Relaxed structures: Fd-3m C(110) on Pna21 MgSiN2(010)

6 cells of C(110) on 2 of MgSiN2(010), with [1-10] along [001]; the film is strained by −1.2% and −1.5% in the plane and +0.3% along its normal. The learned potential PET-MAD placed the film on the substrate, for up to three pairs of terminations. DFT then relaxed up to 6 Å on each side of the interface, with the rest of the substrate held and the rest of the film rigid, and the same atoms of each slab alone.

The interface (C132H12Mg24N48Si24), relaxed in r2SCAN+rVV10:
240
Lattice="4.9739 0 0 0 10.5218 0 0 0 48" pbc="T T F"
N 2.893 2.103 7.383
N 2.893 7.364 7.383
Mg 4.916 2.171 7.539
Mg 4.916 7.432 7.539
N 0.722 0.272 7.778
N 0.722 5.533 7.778
Si 2.347 0.647 7.875
Si 2.347 5.908 7.875
N 3.202 4.99 9.006
N 3.202 10.251 9.006
Mg 2.475 3.116 9.116
Mg 2.475 8.377 9.116
Si 4.932 4.886 9.178
Si 4.932 10.147 9.178
N 0.377 3.203 9.36
N 0.377 8.464 9.36
N 0.383 0.575 10.598
N 0.383 5.836 10.598
Mg 2.491 0.452 10.841
Si 4.906 2.266 10.776
Mg 2.491 5.713 10.841
Si 4.906 7.527 10.776
N 3.179 2.385 10.97
N 3.179 7.646 10.97
N 0.697 2.888 12.203
N 0.697 8.149 12.203
Si 2.422 3 12.398
Mg 4.971 4.82 12.381
Si 2.422 8.261 12.398
Mg 4.971 10.081 12.381
N 2.87 4.688 12.591
N 2.87 9.949 12.591
N 2.87 2.057 13.811
N 2.87 7.318 13.811
Si 2.422 0.37 14.004
Mg 4.971 2.189 14.021
Si 2.422 5.631 14.004
Mg 4.971 7.45 14.021
N 0.694 0.257 14.196
N 0.694 5.518 14.196
N 3.18 5.004 15.429
N 3.18 10.265 15.429
Mg 2.485 3.072 15.604
Si 4.909 4.891 15.621
Mg 2.485 8.333 15.604
Si 4.909 10.152 15.621
N 0.383 3.204 15.814
N 0.383 8.464 15.814
N 0.383 0.573 17.034
N 0.383 5.834 17.034
Mg 2.485 0.441 17.243
Si 4.909 2.261 17.226
Mg 2.485 5.702 17.243
Si 4.909 7.522 17.226
N 3.18 2.373 17.419
N 3.18 7.634 17.419
N 0.694 2.888 18.651
N 0.694 8.148 18.651
Si 2.422 3 18.844
Mg 4.971 4.82 18.827
Si 2.422 8.261 18.844
Mg 4.971 10.081 18.827
N 2.87 4.688 19.036
N 2.87 9.949 19.036
N 2.87 2.057 20.256
N 2.87 7.318 20.256
Si 2.42 5.622 20.437
Mg 4.96 7.423 20.436
Si 2.423 0.378 20.462
Mg 0.013 2.205 20.48
N 0.694 0.285 20.635
N 0.692 5.481 20.623
N 3.176 4.956 21.846
N 3.178 10.339 21.926
Si 4.915 10.154 22.049
Mg 2.52 3.03 22.091
Si 4.9 4.887 22.05
Mg 2.462 8.394 22.062
N 0.332 8.467 22.147
N 0.434 3.207 22.364
N 0.339 5.869 23.39
N 0.447 0.537 23.482
Mg 2.446 5.839 23.568
Si 4.889 7.559 23.6
Si 4.971 2.182 23.704
Mg 2.584 0.42 23.885
N 3.186 7.685 23.889
N 3.276 2.408 23.974
N 0.754 8.208 24.861
Mg 0.218 4.798 25.122
N 0.828 2.624 25.241
Si 2.565 3.154 25.344
N 2.461 4.853 25.318
Si 2.354 8.322 25.315
Mg 0.128 10.079 25.323
N 3.112 9.924 25.665
C 0.527 1.94 26.466
C 2.486 5.619 26.515
C 3.055 2.532 27.049
C 4.323 1.658 27.087
C 4.85 5.064 27.115
C 3.625 5.966 27.162
C 2.106 8.586 27.242
C 3.291 9.507 27.165
C 0.846 9.426 27.287
C 4.615 8.742 27.371
C 1.67 2.002 27.47
C 1.269 5.593 27.465
C 3.293 3.464 28.318
C 4.63 4.154 28.325
C 1.962 0.835 28.445
C 4.495 0.813 28.379
C 0.99 6.78 28.447
C 3.425 6.811 28.413
C 2.173 7.694 28.435
C 4.654 7.652 28.378
C 0.78 10.454 28.416
C 3.252 10.48 28.368
C 0.956 3.271 28.477
C 1.989 4.334 28.472
C 2.07 1.623 29.744
C 4.546 1.646 29.684
C 0.845 2.489 29.745
C 3.305 2.529 29.672
C 2.104 5.122 29.742
C 4.613 5.08 29.688
C 0.877 5.99 29.74
C 3.375 5.968 29.693
C 2.108 8.624 29.684
C 4.595 8.634 29.681
C 0.839 9.517 29.682
C 3.324 9.529 29.662
C 2.095 0.74 30.962
C 4.582 0.74 30.962
C 0.852 3.37 30.962
C 3.338 3.37 30.962
C 2.095 4.247 30.962
C 4.582 4.247 30.962
C 0.852 6.877 30.962
C 3.338 6.877 30.962
C 2.095 7.754 30.962
C 4.582 7.754 30.962
C 0.852 10.384 30.962
C 3.338 10.384 30.962
C 2.095 1.616 32.224
C 4.582 1.616 32.224
C 0.852 2.493 32.224
C 3.338 2.493 32.224
C 2.095 5.123 32.224
C 4.582 5.123 32.224
C 0.852 6.001 32.224
C 3.338 6.001 32.224
C 2.095 8.631 32.224
C 4.582 8.631 32.224
C 0.852 9.508 32.224
C 3.338 9.508 32.224
C 2.095 0.74 33.486
C 4.582 0.74 33.486
C 0.852 3.37 33.486
C 3.338 3.37 33.486
C 2.095 4.247 33.486
C 4.582 4.247 33.486
C 0.852 6.877 33.486
C 3.338 6.877 33.486
C 2.095 7.754 33.486
C 4.582 7.754 33.486
C 0.852 10.384 33.486
C 3.338 10.384 33.486
C 2.095 1.616 34.748
C 4.582 1.616 34.748
C 0.852 2.493 34.748
C 3.338 2.493 34.748
C 2.095 5.123 34.748
C 4.582 5.123 34.748
C 0.852 6.001 34.748
C 3.338 6.001 34.748
C 2.095 8.631 34.748
C 4.582 8.631 34.748
C 0.852 9.508 34.748
C 3.338 9.508 34.748
C 2.095 0.74 36.011
C 4.582 0.74 36.011
C 0.852 3.37 36.01
C 3.338 3.37 36.01
C 2.095 4.247 36.011
C 4.582 4.247 36.011
C 0.852 6.877 36.01
C 3.338 6.877 36.01
C 2.095 7.754 36.011
C 4.582 7.754 36.011
C 0.852 10.384 36.01
C 3.338 10.384 36.01
C 2.095 1.615 37.267
C 4.582 1.615 37.267
C 0.852 2.493 37.267
C 3.338 2.493 37.267
C 2.095 5.123 37.267
C 4.582 5.123 37.267
C 0.852 6 37.267
C 3.338 6 37.267
C 2.095 8.63 37.267
C 4.582 8.63 37.267
C 0.852 9.508 37.267
C 3.338 9.508 37.267
C 2.095 0.737 38.525
C 4.582 0.737 38.525
C 0.852 3.371 38.525
C 3.338 3.371 38.525
C 2.095 4.245 38.525
C 4.582 4.245 38.525
C 0.852 6.878 38.525
C 3.338 6.878 38.525
C 2.095 7.752 38.525
C 4.582 7.752 38.525
C 0.852 10.386 38.525
C 3.338 10.386 38.525
C 2.095 1.631 39.761
C 4.582 1.631 39.761
C 0.852 2.479 39.76
C 3.338 2.479 39.76
C 2.095 5.138 39.761
C 4.582 5.138 39.761
C 0.852 5.986 39.76
C 3.338 5.986 39.76
C 2.095 8.645 39.761
C 4.582 8.645 39.761
C 0.852 9.493 39.76
C 3.338 9.493 39.76
H 2.096 1.025 40.668
H 4.583 1.025 40.668
H 0.853 3.084 40.667
H 3.34 3.084 40.667
H 2.096 4.532 40.668
H 4.583 4.532 40.668
H 0.853 6.591 40.667
H 3.34 6.591 40.667
H 2.096 8.04 40.668
H 4.583 8.04 40.668
H 0.853 10.098 40.667
H 3.34 10.098 40.667

The strained slab of Fd-3m C(110) alone (C132H12), relaxed in r2SCAN+rVV10:
144
Lattice="4.9739 0 0 0 10.5218 0 0 0 26.88" pbc="T T F"
C 4.613 1.65 6.769
C 2.127 1.654 6.776
C 0.881 2.334 6.773
C 3.372 2.334 6.768
C 2.126 5.162 6.78
C 4.611 5.159 6.781
C 0.88 5.843 6.782
C 3.369 5.846 6.776
C 2.125 8.672 6.771
C 4.612 8.668 6.772
C 0.88 9.355 6.769
C 3.37 9.356 6.769
C 4.613 0.649 7.849
C 3.369 3.338 7.847
C 3.369 6.854 7.85
C 0.881 10.357 7.849
C 3.371 10.358 7.849
C 2.126 0.646 7.853
C 0.881 3.339 7.852
C 2.125 4.151 7.854
C 4.612 4.151 7.856
C 0.881 6.855 7.854
C 2.125 7.668 7.851
C 4.611 7.666 7.852
C 2.122 1.558 9.145
C 4.612 1.562 9.141
C 0.882 2.433 9.147
C 3.365 2.432 9.144
C 2.126 5.063 9.144
C 4.613 5.07 9.143
C 0.886 5.939 9.144
C 3.366 5.94 9.142
C 2.128 8.574 9.146
C 4.614 8.577 9.143
C 0.885 9.448 9.144
C 3.369 9.449 9.143
C 2.126 0.683 10.401
C 4.613 0.683 10.401
C 0.882 3.313 10.401
C 3.369 3.313 10.401
C 2.126 4.19 10.401
C 4.613 4.19 10.401
C 0.882 6.82 10.401
C 3.369 6.82 10.401
C 2.126 7.697 10.401
C 4.613 7.697 10.401
C 0.882 10.327 10.401
C 3.369 10.327 10.401
C 2.126 1.559 11.663
C 4.613 1.559 11.663
C 0.882 2.436 11.663
C 3.369 2.436 11.663
C 2.126 5.066 11.663
C 4.613 5.066 11.663
C 0.882 5.944 11.663
C 3.369 5.944 11.663
C 2.126 8.573 11.663
C 4.613 8.573 11.663
C 0.882 9.451 11.663
C 3.369 9.451 11.663
C 2.126 0.683 12.925
C 4.613 0.683 12.925
C 0.882 3.313 12.925
C 3.369 3.313 12.925
C 2.126 4.19 12.925
C 4.613 4.19 12.925
C 0.882 6.82 12.925
C 3.369 6.82 12.925
C 2.126 7.697 12.925
C 4.613 7.697 12.925
C 0.882 10.327 12.925
C 3.369 10.327 12.925
C 2.126 1.559 14.187
C 4.613 1.559 14.187
C 0.882 2.436 14.187
C 3.369 2.436 14.187
C 2.126 5.066 14.187
C 4.613 5.066 14.187
C 0.882 5.944 14.187
C 3.369 5.944 14.187
C 2.126 8.573 14.187
C 4.613 8.573 14.187
C 0.882 9.451 14.187
C 3.369 9.451 14.187
C 2.126 0.683 15.449
C 4.613 0.683 15.449
C 0.882 3.313 15.449
C 3.369 3.313 15.449
C 2.126 4.19 15.449
C 4.613 4.19 15.449
C 0.882 6.82 15.449
C 3.369 6.82 15.449
C 2.126 7.697 15.449
C 4.613 7.697 15.449
C 0.882 10.327 15.449
C 3.369 10.327 15.449
C 2.126 1.558 16.706
C 4.613 1.558 16.706
C 0.882 2.436 16.706
C 3.369 2.436 16.706
C 2.126 5.066 16.706
C 4.613 5.066 16.706
C 0.882 5.944 16.706
C 3.369 5.944 16.706
C 2.126 8.573 16.706
C 4.613 8.573 16.706
C 0.882 9.451 16.706
C 3.369 9.451 16.706
C 2.126 0.68 17.964
C 4.613 0.68 17.964
C 0.882 3.314 17.964
C 3.369 3.314 17.964
C 2.126 4.188 17.964
C 4.613 4.188 17.964
C 0.882 6.822 17.964
C 3.369 6.822 17.964
C 2.126 7.695 17.964
C 4.613 7.695 17.964
C 0.882 10.329 17.964
C 3.369 10.329 17.964
C 2.126 1.573 19.2
C 4.613 1.573 19.2
C 0.882 2.422 19.199
C 3.369 2.422 19.199
C 2.126 5.081 19.2
C 4.613 5.081 19.2
C 0.882 5.929 19.199
C 3.369 5.929 19.199
C 2.126 8.588 19.2
C 4.613 8.588 19.2
C 0.882 9.436 19.199
C 3.369 9.436 19.199
H 2.127 0.968 20.106
H 4.614 0.968 20.106
H 0.884 3.026 20.106
H 3.371 3.026 20.106
H 2.127 4.476 20.106
H 4.614 4.476 20.106
H 0.884 6.534 20.106
H 3.371 6.534 20.106
H 2.127 7.983 20.106
H 4.614 7.983 20.106
H 0.884 10.041 20.106
H 3.371 10.041 20.106

The interface (C132H12Mg24N48Si24), relaxed in r2SCAN+rVV10:
240
Lattice="4.9739 0 0 0 10.5218 0 0 0 48" pbc="T T F"
N 0.668 2.891 7.316
N 0.668 8.152 7.316
Mg 4.923 4.757 7.471
Mg 4.923 10.018 7.471
N 2.91 4.677 7.737
N 2.91 9.938 7.737
Si 2.206 3.144 7.796
Si 2.206 8.405 7.796
N 2.884 2.048 8.92
N 2.884 7.309 8.92
Si 2.416 0.367 9.105
Mg 4.939 2.175 9.088
Si 2.416 5.628 9.105
Mg 4.939 7.436 9.088
N 0.69 0.256 9.29
N 0.69 5.516 9.29
N 3.176 5.019 10.543
N 3.176 10.279 10.543
Mg 2.484 3.079 10.743
Si 4.907 4.893 10.723
Mg 2.484 8.339 10.743
Si 4.907 10.154 10.723
N 0.373 3.203 10.917
N 0.373 8.464 10.917
N 0.381 0.576 12.136
N 0.381 5.836 12.136
Si 4.909 2.261 12.334
Si 4.909 7.522 12.334
Mg 2.485 0.441 12.351
Mg 2.485 5.702 12.351
N 3.18 2.373 12.526
N 3.18 7.634 12.526
N 0.694 2.888 13.759
N 0.694 8.148 13.759
Mg 4.971 4.82 13.934
Mg 4.971 10.081 13.934
Si 2.422 3 13.951
Si 2.422 8.261 13.951
N 2.87 4.688 14.144
N 2.87 9.949 14.144
N 2.87 2.057 15.364
N 2.87 7.318 15.364
Si 2.422 0.37 15.556
Mg 4.971 2.189 15.573
Si 2.422 5.631 15.556
Mg 4.971 7.45 15.573
N 0.694 0.257 15.749
N 0.694 5.518 15.749
N 3.18 5.004 16.981
N 3.18 10.265 16.981
Mg 2.485 3.072 17.157
Si 4.909 4.891 17.174
Mg 2.485 8.333 17.157
Si 4.909 10.152 17.174
N 0.383 3.204 17.366
N 0.383 8.464 17.366
N 0.383 0.573 18.586
N 0.383 5.834 18.586
Mg 2.485 0.441 18.796
Si 4.909 2.261 18.779
Mg 2.485 5.702 18.796
Si 4.909 7.522 18.779
N 3.18 2.373 18.971
N 3.18 7.634 18.971
N 0.694 2.888 20.204
N 0.694 8.148 20.204
Si 2.418 3 20.405
Mg 4.966 4.811 20.358
Si 2.425 8.272 20.388
Mg 4.956 10.079 20.355
N 2.884 4.684 20.595
N 2.864 9.957 20.572
N 2.836 2.081 21.85
N 2.893 7.315 21.797
Si 2.394 0.376 21.981
Si 2.425 5.628 21.997
Mg 0.056 7.453 22.043
N 0.664 0.275 22.124
Mg 4.945 2.223 22.059
N 0.696 5.48 22.151
N 3.162 10.215 23.378
N 3.175 5.066 23.463
Si 4.912 4.967 23.629
Mg 2.565 8.299 23.566
Si 4.889 10.218 23.575
Mg 2.37 3.112 23.678
N 0.276 3.285 23.942
N 0.52 8.582 23.859
N 0.532 5.998 24.847
N 0.328 0.674 24.879
Mg 2.236 0.121 25.169
Si 4.749 2.235 25.24
Mg 2.538 5.838 25.243
Si 0.181 7.579 25.244
N 2.954 2.326 25.437
N 3.417 7.814 25.52
C 2.73 1.623 26.606
C 3.264 8.662 26.583
C 0.843 8.25 27.058
C 2.083 9.183 27.091
C 0.064 2.053 27.157
C 3.811 1.139 27.268
C 3.536 4.752 27.448
C 4.781 5.445 27.433
C 2.312 5.478 27.397
C 1.47 1.589 27.499
C 1.063 4.781 27.467
C 4.475 8.819 27.467
C 3.48 3.637 28.396
C 2.364 6.608 28.386
C 1.084 7.381 28.406
C 2.303 9.962 28.432
C 3.574 0.315 28.485
C 1.143 0.362 28.485
C 2.148 2.8 28.517
C 4.769 2.891 28.457
C 1.017 3.752 28.513
C 4.83 6.521 28.467
C 3.681 7.447 28.508
C 4.756 9.937 28.488
C 3.53 4.681 29.74
C 2.32 5.6 29.74
C 4.793 5.572 29.748
C 1.082 8.226 29.731
C 2.322 9.093 29.734
C 1.054 1.16 29.795
C 3.539 1.176 29.768
C 2.28 2.038 29.799
C 4.782 2.042 29.755
C 1.06 4.711 29.757
C 3.58 8.234 29.779
C 4.819 9.108 29.787
C 1.065 0.313 31.02
C 3.552 0.313 31.02
C 2.309 2.943 31.02
C 4.795 2.943 31.02
C 1.065 3.82 31.02
C 3.552 3.82 31.02
C 2.309 6.45 31.02
C 4.795 6.45 31.02
C 1.065 7.328 31.02
C 3.552 7.328 31.02
C 2.309 9.957 31.02
C 4.795 9.957 31.02
C 1.065 1.189 32.282
C 3.552 1.189 32.282
C 2.308 2.067 32.282
C 4.795 2.067 32.282
C 1.065 4.697 32.282
C 3.552 4.697 32.282
C 2.308 5.574 32.282
C 4.795 5.574 32.282
C 1.065 8.204 32.282
C 3.552 8.204 32.282
C 2.308 9.081 32.282
C 4.795 9.081 32.282
C 1.065 0.313 33.544
C 3.552 0.313 33.544
C 2.309 2.943 33.544
C 4.795 2.943 33.544
C 1.065 3.82 33.544
C 3.552 3.82 33.544
C 2.309 6.45 33.544
C 4.795 6.45 33.544
C 1.065 7.328 33.544
C 3.552 7.328 33.544
C 2.309 9.957 33.544
C 4.795 9.957 33.544
C 1.065 1.189 34.806
C 3.552 1.189 34.806
C 2.308 2.067 34.806
C 4.795 2.067 34.806
C 1.065 4.697 34.806
C 3.552 4.697 34.806
C 2.308 5.574 34.806
C 4.795 5.574 34.806
C 1.065 8.204 34.806
C 3.552 8.204 34.806
C 2.308 9.081 34.806
C 4.795 9.081 34.806
C 1.065 0.313 36.068
C 3.552 0.313 36.068
C 2.309 2.943 36.068
C 4.795 2.943 36.068
C 1.065 3.82 36.068
C 3.552 3.82 36.068
C 2.309 6.45 36.068
C 4.795 6.45 36.068
C 1.065 7.328 36.068
C 3.552 7.328 36.068
C 2.309 9.957 36.068
C 4.795 9.957 36.068
C 1.065 1.189 37.325
C 3.552 1.189 37.325
C 2.308 2.067 37.325
C 4.795 2.067 37.325
C 1.065 4.696 37.325
C 3.552 4.696 37.325
C 2.308 5.574 37.325
C 4.795 5.574 37.325
C 1.065 8.203 37.325
C 3.552 8.203 37.325
C 2.308 9.081 37.325
C 4.795 9.081 37.325
C 1.065 0.311 38.583
C 3.552 0.311 38.583
C 2.308 2.945 38.583
C 4.795 2.945 38.583
C 1.065 3.818 38.583
C 3.552 3.818 38.583
C 2.308 6.452 38.583
C 4.795 6.452 38.583
C 1.065 7.325 38.583
C 3.552 7.325 38.583
C 2.308 9.959 38.583
C 4.795 9.959 38.583
C 1.065 1.204 39.818
C 3.552 1.204 39.818
C 2.308 2.052 39.818
C 4.795 2.052 39.818
C 1.065 4.711 39.818
C 3.552 4.711 39.818
C 2.308 5.56 39.818
C 4.795 5.56 39.818
C 1.065 8.218 39.818
C 3.552 8.218 39.818
C 2.308 9.067 39.818
C 4.795 9.067 39.818
H 1.066 0.599 40.725
H 3.553 0.599 40.725
H 2.31 2.657 40.725
H 4.797 2.657 40.725
H 1.066 4.106 40.725
H 3.553 4.106 40.725
H 2.31 6.164 40.725
H 4.797 6.164 40.725
H 1.066 7.613 40.725
H 3.553 7.613 40.725
H 2.31 9.671 40.725
H 4.797 9.671 40.725
